Relaxed structures: amorphous SiO2/HfO2 with an oxide layer of 75% Sn and 25% Ta

Each slab has the added oxide between SiO2 below and HfO2 above. Learned potentials melted, quenched and relaxed it. DFT then relaxed only its middle, for up to 12 steps.

A slab (Hf24O113Si24Sn6Ta2), relaxed in r2SCAN:
169
Lattice="10.5 0 0 0 10.5 0 0 0 29" pbc="T T F"
O 9.397 2.346 5.024
O 8.346 4.826 5.03
O 0.727 4.237 5.057
Si 9.644 3.925 5.425
O 1.41 1.772 5.493
O 10.32 10.194 5.514
O 6.551 6.678 5.637
O 3.377 3.662 5.701
Si 10.37 1.303 5.809
Si 1.814 3.294 5.904
O 2.364 9.515 6.018
Si 7.235 5.285 6.147
O 4.699 8.564 6.242
O 6.019 4.172 6.292
Si 0.819 9.331 6.469
O 4.219 6.012 6.562
Si 5.361 7.169 6.629
Si 4.443 4.417 6.685
O 0.429 7.787 6.798
O 9.6 4.135 7.012
Si 3.451 9.07 7.146
O 9.992 1.498 7.391
O 1.483 3.366 7.502
O 7.773 5.666 7.657
O 2.749 7.837 7.984
O 0.869 9.965 7.969
Si 0.24 4.218 8.131
Si 1.226 7.245 8.146
O 4.053 10.207 8.149
O 4.112 3.984 8.209
O 0.948 5.666 8.242
O 5.928 7.349 8.157
Si 10.428 0.563 8.644
Si 7.25 6.676 8.799
O 6.365 0.297 9.196
O 8.519 7.567 9.185
O 9.06 10.368 9.213
Si 4.762 0.308 9.445
O 0.603 7.895 9.507
O 10.174 3.827 9.568
O 4.156 1.781 9.656
O 8.182 2.158 9.725
Si 4.378 3.367 9.671
O 0.794 1.275 9.809
Si 7.786 0.601 9.918
O 5.903 3.595 10.147
O 6.738 6.057 10.206
Si 9.711 7.622 10.293
Si 9.136 3.126 10.587
O 3.483 4.101 10.791
O 4.358 9.959 10.764
Si 6.7 4.669 11.015
O 9.974 6.227 11.079
O 8.168 4.157 11.332
Si 0.801 1.477 11.434
O 9.307 8.672 11.414
O 7.582 0.293 11.49
O 9.955 2.345 11.736
O 2.048 2.34 12.003
O 4.646 7.666 11.976
O 0.772 0.066 12.155
Si 2.643 3.839 12.158
O 1.533 4.989 12.154
Si 4.339 9.289 12.207
O 5.981 5.007 12.448
Si 0.278 5.951 12.453
Sn 8.007 9.345 12.719
O 3.054 9.394 13.122
O 5.599 9.804 13.126
Ta 5.603 6.671 13.2
O 0.823 7.311 13.158
O 7.171 7.594 13.332
O 9.743 5.114 13.368
O 3.533 4.002 13.516
Hf 1.107 9.253 13.569
O 9.544 9.195 14.003
O 7.668 10.492 14.506
O 5.731 2.099 14.582
Si 9.644 4.455 14.828
O 4.619 6.695 14.784
Sn 5.665 0.151 14.952
O 0.237 0.432 15.02
O 0.372 3.421 15.029
O 8.234 3.694 15.041
O 2.988 1.433 15.156
Sn 4.038 3.14 15.213
Si 9.182 10.301 15.304
O 1.759 8.546 15.514
O 9.744 5.783 15.797
Sn 1.227 1.937 15.96
O 4.921 9.248 16.088
Sn 7.178 2.558 16.217
Hf 3.542 7.663 16.192
O 5.544 4.013 16.282
Hf 0.205 7.408 16.373
O 9.267 9.011 16.377
O 8.722 0.965 16.554
O 2.589 3.566 16.669
O 1.98 6.397 16.718
O 6.076 0.995 16.893
O 0.766 1.096 17.785
O 4.29 6.346 17.767
O 0.024 3.748 17.915
O 7.561 3.705 17.898
O 3.52 8.74 18.028
O 3.566 0.825 18.078
Hf 1.777 4.814 18.057
Sn 5.77 4.986 18.103
O 0.457 8.832 18.087
O 7.425 6.204 18.178
O 10.471 6.23 18.185
Hf 9.079 10.036 18.233
O 7.229 9.323 18.287
Hf 5.312 10.12 18.282
Hf 2.036 10.077 18.597
Ta 9.004 4.787 18.669
O 4.8 3.593 19.016
O 2.05 3.334 19.482
Hf 3.781 2.125 19.648
Hf 0.262 2.267 19.597
Hf 3.817 7.34 19.628
Hf 0.334 7.528 19.747
Hf 7.237 7.629 19.67
O 9.415 0.755 19.786
O 2.071 6.045 19.82
O 5.41 8.583 19.75
O 9.078 8.573 19.76
O 5.323 0.752 19.961
O 9.246 3.576 20.026
O 5.56 6.074 20.048
O 1.946 0.85 20.138
O 8.997 6.104 20.142
O 2.071 8.612 20.058
O 0.285 1.97 21.737
O 3.791 1.967 21.735
O 7.291 1.968 21.736
O 0.284 7.222 21.75
O 3.79 7.218 21.747
O 7.292 7.22 21.749
O 0.293 4.695 21.943
O 3.793 4.693 21.939
O 7.295 4.694 21.941
O 0.292 9.942 21.936
O 3.792 9.94 21.933
O 7.293 9.94 21.936
Hf 2.042 0.556 22.218
Hf 5.544 0.555 22.218
Hf 9.042 0.558 22.221
Hf 2.043 5.808 22.233
Hf 5.545 5.807 22.232
Hf 9.043 5.811 22.236
Hf 0.293 3.219 23.325
Hf 3.793 3.218 23.321
Hf 7.294 3.217 23.324
Hf 0.292 8.475 23.331
Hf 3.793 8.473 23.328
Hf 7.293 8.473 23.33
O 2.042 1.925 23.689
O 5.543 1.924 23.691
O 9.041 1.925 23.696
O 2.04 7.179 23.703
O 5.542 7.178 23.704
O 9.04 7.179 23.711
O 2.044 9.62 23.749
O 2.046 4.365 23.755
O 5.543 4.364 23.754
O 9.044 4.366 23.756
O 5.542 9.62 23.75
O 9.043 9.622 23.752

A slab (Hf24O113Si24Sn6Ta2), relaxed in r2SCAN:
169
Lattice="10.5 0 0 0 10.5 0 0 0 30" pbc="T T F"
O 9.19 0.723 5.504
O 6.332 1.3 5.483
O 3.861 0.31 5.647
O 1.359 10.039 5.73
O 3.289 8.157 5.91
O 3.444 5.372 6.063
Si 7.74 1.018 6.258
Si 4.929 1.329 6.337
Si 2.856 9.693 6.293
Si 10.483 0.13 6.375
O 4.402 2.863 6.417
Si 3.821 6.833 6.689
O 5.456 6.79 6.707
Si 3.469 4.04 7.013
O 7.414 4.981 6.976
O 7.447 10.14 7.04
O 1.947 3.514 7.062
O 8.003 7.577 7.073
O 0.426 1.409 7.245
O 7.867 2.301 7.244
O 9.841 3.925 7.211
O 9.927 9.384 7.249
Si 6.879 6.454 7.401
Si 0.567 2.962 7.637
Si 8.284 3.799 7.672
Si 8.409 9.022 7.678
O 5.157 0.792 7.871
O 3.045 9.826 7.923
O 3.082 6.84 8.168
O 3.98 4.497 8.518
O 5.314 8.679 8.691
Si 4.472 10.071 8.696
O 6.716 6.516 9.02
O 0.556 2.949 9.255
O 8.104 3.951 9.264
Si 3.453 5.799 9.341
O 8.279 9.181 9.27
O 9.383 0.971 9.739
Si 5.738 7.524 9.798
O 6.829 0.75 10.012
O 4.222 0.157 10.187
Si 8.188 10.481 10.237
O 2.259 5.344 10.29
O 4.493 6.599 10.285
Si 10.237 2.148 10.405
Si 7.836 3.997 10.844
Sn 5.375 1.585 11.006
O 6.526 7.88 11.165
O 6.494 3.271 11.257
O 9.204 3.101 11.365
O 0.68 1.414 11.522
O 3.869 2.765 11.521
O 7.906 5.513 11.464
Si 1.849 5.561 11.828
O 8.372 10.105 11.795
O 0.411 4.88 11.95
O 1.621 7.146 12.075
Si 7.268 6.826 12.184
O 5.634 1.064 12.898
O 2.866 4.74 12.869
Si 3.37 3.187 12.96
O 8.35 7.751 12.981
O 2.189 9.664 13.059
O 6.089 6.299 13.203
Si 8.632 9.353 13.196
Ta 0.983 0.691 13.26
Sn 10.224 3.768 13.332
Si 2.141 8.047 13.316
O 2.299 2.117 13.53
O 3.608 7.372 13.457
O 10.156 9.74 13.583
O 10.087 1.907 13.955
O 8.611 4.597 14.042
Si 5.01 7.091 14.099
Si 5.749 1.824 14.276
O 4.542 3.112 14.278
O 7.712 9.915 14.424
O 5.564 8.539 14.472
O 1.263 7.758 14.629
O 7.097 2.606 14.655
O 0.901 4.094 14.903
Si 6.341 9.711 15.251
O 1.192 0.631 15.435
O 5.563 0.638 15.401
O 4.854 6.212 15.534
Ta 7.885 4.053 15.647
O 7.63 5.949 15.884
Sn 0.913 9.148 15.965
Sn 0.844 2.542 16.096
Sn 4.29 4.348 16.142
O 9.373 3.397 16.629
O 2.706 3.341 16.694
O 6.116 3.821 16.684
O 6.462 9.011 16.727
O 9.697 8.895 16.785
O 2.621 8.911 16.863
Sn 6.486 6.999 16.98
O 0.812 2.376 18.22
O 4.244 4.926 18.174
O 5.047 7.383 18.309
O 7.827 4.946 18.502
O 7.765 7.592 18.502
O 0.82 10.237 18.505
O 7.81 2.449 18.645
O 0.83 4.848 18.584
O 4.396 2.453 18.7
O 0.86 7.704 18.739
O 4.389 10.022 18.724
O 7.888 10.172 18.677
Hf 2.586 3.732 18.834
Hf 9.533 3.782 18.822
Hf 9.622 9.019 18.8
Hf 2.496 9.098 18.812
Hf 6.133 3.646 18.892
Hf 6.177 9.149 18.997
Hf 0.831 1.12 20.04
Hf 4.401 6.387 20.036
Hf 4.349 1.055 20.132
Hf 7.907 1.099 20.134
Hf 0.858 6.285 20.08
Hf 7.864 6.329 20.122
O 2.708 5.242 20.227
O 6.035 5.198 20.244
O 2.545 0.052 20.336
O 9.576 5.215 20.318
O 2.854 7.778 20.418
O 9.669 10.494 20.37
O 6.137 0.04 20.462
O 9.694 2.547 20.46
O 2.477 2.556 20.483
O 9.493 7.733 20.505
O 6.141 2.519 20.589
O 6.128 7.785 20.577
O 0.876 1.383 22.203
O 4.372 1.384 22.205
O 7.875 1.384 22.204
O 0.876 6.634 22.207
O 4.373 6.633 22.208
O 7.872 6.635 22.208
O 0.873 3.905 22.396
O 4.374 3.906 22.401
O 7.874 3.906 22.399
O 0.873 9.155 22.398
O 4.377 9.158 22.397
O 7.873 9.155 22.401
Hf 2.623 2.788 22.689
Hf 6.123 2.789 22.689
Hf 9.623 2.788 22.688
Hf 2.624 8.038 22.691
Hf 6.122 8.037 22.694
Hf 9.623 8.038 22.693
Hf 0.874 0.123 23.785
Hf 4.375 0.123 23.786
Hf 7.874 0.121 23.787
Hf 0.874 5.371 23.786
Hf 4.373 5.372 23.789
Hf 7.874 5.372 23.787
O 2.622 1.412 24.161
O 6.125 1.406 24.156
O 9.623 1.408 24.157
O 2.621 4.22 24.215
O 6.125 4.217 24.218
O 9.624 4.218 24.216
O 2.623 6.662 24.164
O 6.121 6.657 24.164
O 9.624 6.659 24.161
O 2.625 9.472 24.214
O 6.123 9.466 24.223
O 9.624 9.468 24.219

A slab (Hf24O113Si24Sn6Ta2), relaxed in r2SCAN:
169
Lattice="10.5 0 0 0 10.5 0 0 0 29" pbc="T T F"
O 3.067 4.83 5.04
O 4.667 7.1 5.108
O 5.625 4.54 5.16
O 2.52 8.545 5.235
O 5.421 1.825 5.42
O 1.335 2.779 5.449
O 0.708 10.421 5.492
Si 4.436 5.567 5.554
O 0.04 7.7 5.569
O 4.965 9.688 5.552
O 9.241 5.176 5.68
Si 4.02 8.399 5.844
O 3.071 0.876 5.941
O 7.597 3.036 5.919
Si 5.995 3.208 6.024
Si 1.106 8.886 5.952
Si 1.522 1.25 6.055
Si 2.011 4.146 6.082
Si 4.64 0.647 6.186
Si 10.241 6.297 6.347
O 1.077 5.396 6.535
Si 8.636 4.002 6.649
O 4.352 5.691 7.174
O 9.753 3.099 7.39
O 2.792 3.655 7.435
O 5.402 3.393 7.549
O 3.855 8.33 7.474
O 1.115 1.322 7.6
O 1.316 8.785 7.579
O 5.012 0.699 7.77
O 7.817 4.798 7.806
O 9.558 6.74 7.767
Si 4.153 4.334 8.033
Si 10.461 2.067 8.408
Si 2.661 8.774 8.496
Si 8.626 5.834 8.735
O 9.644 0.889 9.181
Si 4.71 0.349 9.336
O 7.346 6.739 9.279
O 3.288 10.025 9.308
O 0.651 2.979 9.554
O 4.225 4.593 9.593
O 2.109 7.734 9.603
O 9.422 5.223 9.97
O 6.01 10.158 10.044
O 4.383 1.622 10.273
O 4.867 7.685 10.537
Si 6.418 7.074 10.555
Si 9.854 0.28 10.694
O 0.341 9.463 10.755
Si 1.298 8.156 10.948
Si 4.635 4.896 11.12
Si 0.831 2.813 11.15
O 6.092 5.644 11.324
O 8.39 10.469 11.255
Si 10.05 5.53 11.428
O 0.478 6.848 11.39
O 7.244 8.184 11.362
Si 6.928 9.787 11.367
O 2.36 2.654 11.55
O 0.012 1.474 11.591
Si 3.891 2.205 11.706
O 3.465 5.851 11.712
Si 3.87 7.433 11.849
O 4.782 3.544 11.949
O 0.307 4.169 11.868
O 2.554 8.376 11.978
O 8.884 5.861 12.484
O 6.23 10.096 12.76
O 4.02 1.338 13.029
O 4.714 7.499 13.225
O 7.056 1.932 13.971
Sn 5.447 0.678 14.189
O 7.455 7.811 14.192
O 0.015 8.118 14.229
Sn 9.173 6.611 14.257
Hf 5.842 6.452 14.386
O 4.638 4.838 14.817
O 7.489 5.126 14.75
O 10.475 5.141 14.857
O 4.066 9.851 14.92
Sn 7.578 3.238 15.243
O 2.156 3.086 15.295
O 4.994 2.201 15.798
O 9.476 2.785 15.928
Sn 0.337 9.012 15.915
Sn 7.466 8.784 15.953
O 6.324 10.444 16.003
O 1.706 0.066 16.097
Ta 3.834 3.768 16.051
Ta 0.673 3.993 16.069
Si 3.089 9.64 16.117
O 5.718 7.245 16.173
O 8.892 7.157 16.202
O 9.121 10.05 16.234
O 2.34 8.169 16.291
O 2.293 5.044 16.708
O 7.234 2.676 17.185
Hf 5.685 1.289 17.648
Hf 9.176 1.411 17.592
O 4.608 4.753 17.615
O 3.731 10.174 17.616
O 0.688 2.671 17.683
O 0.065 5.208 17.729
O 0.244 7.938 17.721
O 3.704 2.407 17.828
Hf 1.979 6.724 17.943
O 7.346 8.1 17.886
O 7.404 5.376 18.009
O 0.275 0.22 18.205
O 7.48 0.441 18.204
Hf 5.698 6.601 18.164
Hf 9.032 6.617 18.175
O 3.824 7.328 18.245
Hf 2.089 1.226 18.292
O 9.091 2.756 19.173
O 5.733 2.69 19.336
Hf 3.966 3.819 19.403
Hf 0.404 3.929 19.41
Hf 7.38 3.897 19.378
Hf 3.882 9.027 19.484
Sn 0.191 9.176 19.527
Hf 7.335 9.375 19.497
O 2.116 5.305 19.604
O 1.924 8.115 19.56
O 5.462 0.007 19.692
O 2.107 2.744 19.74
O 9.07 7.946 19.697
O 5.689 7.993 19.707
O 2.33 0.077 19.901
O 5.576 5.23 19.901
O 9.18 5.228 19.899
O 9.102 10.462 20.007
O 0.373 4.13 21.545
O 3.87 4.128 21.546
O 7.37 4.129 21.544
O 0.372 9.38 21.543
O 3.87 9.378 21.544
O 7.372 9.379 21.541
O 0.373 1.407 21.738
O 3.872 1.406 21.738
O 7.371 1.406 21.737
O 0.373 6.656 21.738
O 3.872 6.655 21.741
O 7.373 6.655 21.737
Hf 2.122 0.293 22.028
Hf 5.621 0.293 22.027
Hf 9.122 0.293 22.026
Hf 2.121 5.542 22.03
Hf 5.622 5.542 22.029
Hf 9.123 5.543 22.029
Hf 0.373 2.878 23.127
Hf 3.872 2.878 23.129
Hf 7.372 2.878 23.128
Hf 0.372 8.13 23.128
Hf 3.873 8.128 23.128
Hf 7.373 8.128 23.125
O 2.119 4.173 23.504
O 5.622 4.174 23.503
O 9.122 4.171 23.501
O 2.12 9.423 23.502
O 5.623 9.424 23.501
O 9.12 9.422 23.498
O 2.123 1.731 23.552
O 5.622 1.732 23.552
O 9.121 1.731 23.551
O 2.122 6.982 23.553
O 5.623 6.983 23.551
O 9.122 6.981 23.553

A slab (Hf24O113Si24Sn6Ta2), relaxed in r2SCAN:
169
Lattice="10.5 0 0 0 10.5 0 0 0 30" pbc="T T F"
O 4.816 9.271 5.454
O 5.303 1.534 5.581
O 2.946 6.941 5.677
O 7.318 10.379 5.665
O 1.127 8.597 5.768
O 5.71 4.229 5.881
Si 5.718 0.02 6.028
O 1.994 0.681 6.098
O 0.053 6.23 6.245
O 5.503 6.865 6.162
Si 4.252 7.87 6.17
O 3.381 3.003 6.428
O 7.854 5.862 6.38
Si 1.434 7.113 6.363
O 9.991 10.393 6.371
O 0.699 2.908 6.538
Si 5.011 2.874 6.463
Si 1.025 9.971 6.597
Si 8.499 0.38 6.678
O 8.59 2.023 6.655
Si 6.28 5.552 6.669
Si 2.096 2.129 6.854
Si 9.253 5.872 7.213
Si 9.8 2.844 7.385
O 3.852 8.416 7.637
O 5.594 0.103 7.651
O 9.397 4.352 7.751
O 5.571 2.79 8.007
O 1.685 7.072 7.983
O 1.512 9.627 8.127
O 8.112 10.235 8.121
O 6.005 5.307 8.27
O 2.183 1.842 8.458
O 9.069 6.907 8.476
Si 2.499 8.381 8.519
O 10.091 1.973 8.722
Si 6.66 10.375 8.833
Si 5.738 3.947 9.146
O 6.161 9.005 9.531
O 4.332 4.37 9.876
O 6.823 0.96 10.004
Si 8.817 6.99 10.047
Si 2.093 2.08 10.067
O 2.738 8.42 10.083
Si 10.348 2.14 10.293
O 1 3.329 10.332
O 6.81 3.483 10.267
O 7.224 6.769 10.403
O 9.209 8.497 10.555
O 0.989 0.989 10.662
Si 6.272 8.035 10.799
Si 7.363 2.111 11.001
O 3.399 2.339 11.012
O 9.61 5.924 10.994
O 8.986 2.29 11.086
Si 3.845 3.902 11.348
O 4.829 7.504 11.295
Si 3.462 8.405 11.517
O 7.071 8.765 12.016
O 3.91 9.884 11.988
O 2.644 4.653 12.117
Si 8.71 8.844 12.073
O 5.123 4.249 12.292
O 6.927 1.799 12.514
Si 9.395 6.031 12.611
O 2.418 7.704 12.556
O 9.06 10.287 12.652
O 7.986 5.286 12.977
O 9.268 7.611 12.991
Ta 6.17 5.331 13.418
O 0.037 5.394 13.513
Sn 4.022 0.107 13.819
Sn 1.666 4.437 13.771
Sn 7.715 0.532 13.92
O 1.117 2.569 13.906
O 5.687 7.035 13.957
O 1.962 10.466 14.004
O 5.929 10.027 14.15
O 4.436 1.932 14.403
Sn 2.14 8.084 14.439
Si 1.085 1.16 14.755
O 5.94 4.36 14.889
O 2.556 5.923 14.906
O 3.891 8.843 14.96
O 10.108 0.57 15.103
O 7.953 9.267 15.145
O 7.387 1.718 15.422
Ta 6.172 8.417 15.374
O 0.579 8.119 15.544
Hf 5.672 2.527 15.859
O 1.839 1.421 16.143
O 7.274 6.938 16.114
Hf 9.799 9.462 16.32
Sn 3.238 5.435 16.785
O 4.949 6.39 16.784
O 4.202 3.71 16.867
O 1.66 4.157 16.947
O 5.557 9.098 16.972
O 4.652 1.241 17.101
Si 6.487 5.936 17.122
O 7.021 4.38 17.22
Hf 2.886 2.282 17.476
O 8.5 9.256 17.79
O 0.542 9.941 17.812
O 9.823 3.429 18.571
O 2.531 6.044 18.564
Hf 4.834 10.084 18.558
O 6.861 6.291 18.689
O 3.035 0.677 18.845
Hf 0.891 4.535 18.823
O 9.869 5.987 18.842
O 6.472 0.76 18.881
Hf 8.245 4.538 18.923
O 2.114 3 19.294
O 3.342 8.652 19.33
Hf 1.593 9.775 19.411
Sn 7.84 9.832 19.483
O 6.049 8.805 19.71
O 7.488 3.33 20.157
O 4.656 2.999 20.418
Hf 2.853 6.932 20.36
O 1.051 8.134 20.427
Hf 6.546 7.051 20.526
O 8.415 8.232 20.549
Hf 3.108 1.821 20.645
Hf 6.317 1.895 20.595
Hf 9.922 6.949 20.581
O 1.208 5.575 20.842
O 4.632 0.44 20.942
O 8.188 5.727 20.933
O 4.69 6.252 20.851
O 1.409 0.48 20.951
O 7.999 0.521 21.012
O 2.939 1.668 22.638
O 6.434 1.664 22.64
O 9.939 1.663 22.644
O 2.941 6.918 22.646
O 6.436 6.914 22.649
O 9.936 6.913 22.649
O 2.933 4.391 22.841
O 6.435 4.39 22.84
O 9.939 4.387 22.84
O 2.935 9.642 22.844
O 6.437 9.636 22.839
O 9.936 9.638 22.835
Hf 1.185 0.254 23.125
Hf 4.688 0.251 23.126
Hf 8.186 0.253 23.125
Hf 1.186 5.502 23.133
Hf 4.685 5.504 23.134
Hf 8.188 5.503 23.131
Hf 2.936 2.915 24.226
Hf 6.434 2.916 24.224
Hf 9.937 2.917 24.227
Hf 2.936 8.167 24.23
Hf 6.437 8.165 24.23
Hf 9.937 8.17 24.228
O 1.194 1.621 24.599
O 4.688 1.621 24.598
O 8.179 1.625 24.596
O 1.192 6.874 24.602
O 4.686 6.871 24.608
O 8.188 6.873 24.604
O 1.184 4.061 24.659
O 4.682 4.062 24.654
O 8.188 4.064 24.651
O 1.182 9.315 24.653
O 4.688 9.311 24.652
O 8.187 9.315 24.652

A slab (Hf24O113Si24Sn6Ta2), relaxed in r2SCAN:
169
Lattice="10.5 0 0 0 10.5 0 0 0 29" pbc="T T F"
O 3.835 1.949 5.217
O 5.42 7.312 5.216
O 4.566 9.791 5.299
O 7.179 9.641 5.377
O 4.214 4.76 5.464
O 2.009 0.063 5.65
O 0.617 8.298 5.707
O 9.753 10.49 5.709
O 0.619 5.64 5.843
O 2.869 7.014 5.755
Si 5.799 8.831 5.782
Si 3.579 0.453 5.86
Si 4.319 6.324 5.959
O 7.817 1.751 6.066
Si 3.627 3.347 6.063
Si 8.202 0.136 6.189
O 2.006 3.444 6.24
Si 0.658 9.84 6.205
Si 1.352 7.005 6.303
O 9.778 3.491 6.351
Si 0.667 4.243 6.673
Si 8.435 2.931 7.051
O 3.978 0.544 7.438
O 5.976 8.555 7.375
O 4.425 3.103 7.459
O 7.401 4.099 7.574
O 4.625 6.351 7.562
O 0.725 9.852 7.814
O 8.092 10.269 7.784
O 1.272 7.04 7.937
Si 4.677 1.736 8.297
O 0.771 4.534 8.272
O 8.822 2.155 8.418
Si 5.634 7.336 8.388
O 6.238 1.427 8.621
Si 7.788 0.97 8.832
O 6.863 6.361 8.838
Si 7.266 4.818 9.046
Si 1.308 5.877 9.043
Si 1.365 9.719 9.323
O 2.738 8.858 9.389
O 8.751 4.644 9.641
O 3.843 1.982 9.658
O 2.8 6.121 9.656
O 4.957 7.777 9.77
O 1.582 0.729 9.856
Si 3.395 7.576 10.142
O 6.253 4.192 10.163
O 0.282 6.186 10.218
O 7.848 0.516 10.356
O 0.53 8.958 10.527
Si 2.513 1.844 10.561
O 1.633 3.187 10.814
Si 9.486 5.443 10.819
O 8.427 6.578 11.243
Si 5.834 4.197 11.742
O 3.298 7.52 11.769
Si 8.211 0.244 11.883
O 10.062 4.413 11.938
O 9.806 0.125 11.95
O 3.006 1.452 12.042
O 4.625 5.249 11.983
O 5.325 2.712 12.096
Si 0.271 9.348 12.078
Si 1.117 3.957 12.167
O 1.989 5.3 12.331
O 7.486 9.336 12.401
Si 3.365 6.08 12.57
O 5.042 0.149 12.725
O 7.069 4.593 12.72
Si 4.398 1.623 12.83
Sn 8.193 7.471 12.913
O 7.839 1.359 12.963
O 1.518 9.88 13.034
O 10.089 8.225 13.052
O 1.26 3.103 13.522
O 6.424 7.446 13.905
Sn 5.839 9.358 13.888
O 3.496 6.344 14.15
O 8.937 6.143 14.181
O 4.114 2.083 14.365
Sn 7.708 4.536 14.582
O 9.868 0.246 14.729
O 9.235 3.094 14.716
Ta 1.097 10.201 14.842
Ta 8.165 1.28 14.899
O 6.793 2.691 15.094
O 6.982 10.368 15.125
O 4.59 8.778 15.294
Hf 0.585 3.305 15.362
O 5.628 4.973 15.41
O 0.663 5.193 15.542
O 1.835 1.221 15.638
Hf 4.648 6.857 15.63
O 1.22 8.481 15.616
Hf 10.198 6.942 15.679
Sn 4.955 3.128 15.776
O 8.344 5.119 16.376
O 8.63 8.021 16.373
O 8.566 1.31 16.778
O 3.557 2.902 17.178
O 3.448 6.99 17.259
O 0.703 2.82 17.447
O 5.993 6.737 17.507
O 6.029 3.196 17.64
O 0.544 7.047 17.585
O 3.42 10.134 17.615
O 0.877 10.2 17.655
Hf 2.237 1.366 17.787
Hf 7.417 8.338 17.904
Hf 2.143 8.459 17.865
Sn 7.231 4.996 17.965
O 6.456 10.241 17.965
Sn 7.418 1.638 18.304
O 8.389 3.521 18.686
O 8.26 6.49 18.784
O 8.924 8.811 19.1
Hf 10.25 3.12 19.209
Hf 4.571 3.289 19.246
Hf 4.609 6.684 19.183
Hf 4.781 10.149 19.201
O 3.615 1.482 19.344
O 3.567 4.971 19.31
Hf 10.109 6.824 19.3
Hf 10.232 10.253 19.303
O 3.53 8.404 19.422
O 8.994 1.281 19.478
O 6.068 4.961 19.648
O 1.029 1.479 19.675
O 0.422 4.977 19.67
O 6.058 8.367 19.672
O 0.941 8.463 19.712
O 6.071 1.557 19.764
O 4.947 3.223 21.378
O 10.201 3.207 21.379
O 4.95 6.712 21.378
O 10.205 6.71 21.38
O 4.948 10.21 21.371
O 10.198 10.216 21.373
O 2.225 3.216 21.577
O 7.475 3.216 21.573
O 2.228 6.714 21.574
O 7.48 6.71 21.567
O 2.225 10.215 21.566
O 7.472 10.212 21.577
Hf 1.11 1.464 21.86
Hf 6.363 1.464 21.859
Hf 1.113 4.965 21.865
Hf 6.359 4.965 21.863
Hf 1.113 8.465 21.857
Hf 6.362 8.459 21.859
Hf 3.696 3.216 22.964
Hf 8.947 3.211 22.961
Hf 3.698 6.715 22.963
Hf 8.946 6.71 22.96
Hf 3.696 10.214 22.954
Hf 8.949 10.211 22.959
O 4.989 1.466 23.326
O 10.239 1.459 23.333
O 4.99 4.967 23.337
O 10.239 4.96 23.335
O 4.99 8.465 23.33
O 10.24 8.466 23.327
O 2.549 1.463 23.385
O 7.8 1.465 23.387
O 2.549 4.968 23.394
O 7.798 4.965 23.389
O 2.549 8.468 23.384
O 7.8 8.457 23.387
